Relaxed structures from a DFT study of interstitial F in a stack of amorphous SiO2 between Ru(0001) electrodes with 1.1 more O per nm²

They can include metastable forms and reference structures, such as a clean host or a free molecule. Learned potentials proposed many of the starting structures, and made any amorphous part.

A periodic cell (O74Ru75Si36), relaxed in HSE06:
185
Lattice="9.7515 0 0 0.3751 9.7442 0 0.5397 -0.2174 29.5115" pbc="T T T"
Ru 2.299 1.241 0.048
Ru 4.938 1.942 0.025
Ru 9.478 0.547 0.1
Ru 7.578 2.605 0.085
Ru 0.401 3.256 0.05
Ru 3.101 3.911 0.072
Ru 5.729 4.511 0.087
Ru 8.346 5.106 0.05
Ru 1.28 5.805 0.099
Ru 3.763 6.405 0.068
Ru 6.5 7.097 0.093
Ru 9.082 7.787 0.102
Ru 1.974 8.442 0.149
Ru 4.598 8.995 0.089
Ru 7.222 9.67 0.119
Ru 1.216 0.198 2.119
Ru 3.832 0.837 2.081
Ru 6.458 1.49 2.07
Ru 9.098 2.129 2.108
Ru 1.96 2.782 2.058
Ru 4.594 3.427 2.075
Ru 7.208 4.084 2.095
Ru 9.837 4.722 2.108
Ru 2.715 5.371 2.131
Ru 5.35 6.031 2.085
Ru 7.96 6.673 2.101
Ru 0.805 7.304 2.14
Ru 3.483 7.963 2.144
Ru 6.105 8.62 2.124
Ru 8.723 9.278 2.118
Ru 6.852 -0.022 4.229
Ru 9.467 0.635 4.218
Ru 2.366 1.287 4.217
Ru 4.984 1.922 4.203
Ru 7.598 2.567 4.229
Ru 0.484 3.219 4.229
Ru 3.102 3.856 4.211
Ru 5.726 4.521 4.222
Ru 8.36 5.166 4.224
Ru 1.22 5.808 4.233
Ru 3.869 6.461 4.223
Ru 6.479 7.104 4.237
Ru 9.107 7.763 4.235
Ru 1.972 8.406 4.218
Ru 4.609 9.081 4.216
Ru 1.226 0.185 6.321
Ru 3.86 0.835 6.338
Ru 9.108 2.136 6.343
Ru 1.976 2.787 6.338
Ru 7.219 4.087 6.34
Ru 9.842 4.728 6.347
Ru 5.347 6.033 6.34
Ru 7.983 6.661 6.331
Ru 0.867 7.339 6.329
Ru 3.475 7.986 6.338
Ru 6.089 8.631 6.327
Ru 8.741 9.29 6.326
Ru 6.471 1.488 6.363
Ru 4.601 3.43 6.352
Ru 2.733 5.38 6.354
Ru 9.048 7.791 8.337
Ru 6.894 -0.019 8.357
Ru 9.485 0.652 8.35
Ru 2.363 1.275 8.361
Ru 4.978 1.971 8.36
Ru 7.577 2.549 8.364
Ru 0.52 3.201 8.365
Ru 3.09 3.86 8.354
Ru 5.709 4.465 8.367
Ru 8.338 5.143 8.385
Ru 1.298 5.808 8.366
Ru 3.804 6.487 8.361
Ru 6.555 7.176 8.38
Ru 2.033 8.426 8.362
Ru 4.547 9.042 8.362
O 7.88 7.828 10.065
O 8.32 5.225 10.37
Si 8.235 6.631 11.128
O 9.625 6.926 11.951
O 6.994 6.631 12.209
O 2.789 0.298 12.877
O 5.749 8.858 13.031
O 1.973 5.691 13.114
O 4.465 6.6 13.211
Si 5.921 7.265 13.19
Si 0.756 6.777 13.291
Si 4.255 0.131 13.637
O 1.45 8.156 13.756
O 4.217 4.181 13.913
Si 3.399 5.574 13.896
O 4.869 1.571 13.96
O 7.713 1.663 14.192
Si 2.385 9.38 14.196
O 9.441 6.387 14.471
O 6.656 6.859 14.694
Si 4.383 2.843 14.831
O 10.044 3.033 14.772
O 7.798 4.299 14.832
O 3.882 9.061 14.875
Si 8.416 2.721 15.027
Si 8.111 5.802 15.101
O 1.204 0.616 15.178
O 2.896 2.57 15.329
O 2.989 6.003 15.409
Si 1.378 2.188 15.595
O 5.329 3.068 16.129
Si 6.399 7.101 16.401
O 7.789 6.288 16.627
O 8.419 2.464 16.703
O 6.458 8.636 16.794
O 5.054 6.395 16.89
Si 3.406 6.503 16.864
O 1.187 2.526 17.177
O 2.972 8.027 17.187
Si 5.609 2.739 17.69
O 6.266 1.273 17.916
Si 9.49 2.715 17.88
O 2.682 5.649 18.038
Si 6.214 9.504 18.158
O 6.548 3.822 18.406
O 4.193 2.831 18.469
O 9.133 4.193 18.509
O 4.66 9.556 18.535
Si 3.324 8.692 18.626
O 1.766 -0.083 19.057
O 9.607 1.715 19.18
Si 7.717 4.525 19.241
O 7.263 6.08 19.328
O 6.991 8.742 19.342
Si 2.807 6.025 19.634
O 3.626 7.44 19.64
Si 1.183 1.148 19.928
Si 3.666 3.136 19.954
O 2.271 2.338 20.148
Si 7.49 7.448 20.154
O 3.49 4.72 20.262
O 9.07 7.602 20.351
O 1.518 6.348 20.53
O 7.857 3.947 20.755
O 4.812 2.72 21.037
O 0.829 0.488 21.354
Si 10.046 6.891 21.416
O 6.767 7.308 21.597
O 9.394 5.601 22.137
Si 8.516 4.246 22.189
O 3.606 1.116 22.565
Si 4.674 2.324 22.584
O 10.275 8.005 22.56
O 9.415 3.01 22.737
Si 1.295 9.421 22.74
Si 6.682 7.934 23.082
O 7.734 9.19 23.152
O 5.989 1.695 23.27
O 7.329 4.439 23.263
O 5.211 8.554 23.294
O 2.694 8.816 23.269
O 4.159 3.576 23.479
Si 3.663 -0.142 23.572
O 0.554 0.789 23.874
Si 6.949 0.699 24.103
Si 9.527 2.184 24.134
O 6.934 6.812 24.223
Si 7.083 5.249 24.635
O 8.089 1.671 24.661
O 3.771 0.538 25.041
Si 4.235 4.174 24.979
O 3.306 5.462 25.183
O 6.292 -0.087 25.345
O 10.127 3.158 25.29
O 5.749 4.629 25.314
O 8.28 5.025 25.689
O 3.674 3.023 26.009
Si 3.835 1.47 26.347
Si 9.653 4.388 26.281
O 0.973 5.612 26.267
Si 2.507 6.097 26.447
O 2.745 7.721 26.391
Si 5.989 -0.131 26.919
O 5.281 1.361 27.16
O 2.751 0.67 27.294
O 5.074 8.63 27.333
Si 3.357 8.716 27.552
O 7.714 9.264 27.654
O 9.462 3.822 27.798
O 3.069 5.518 27.872
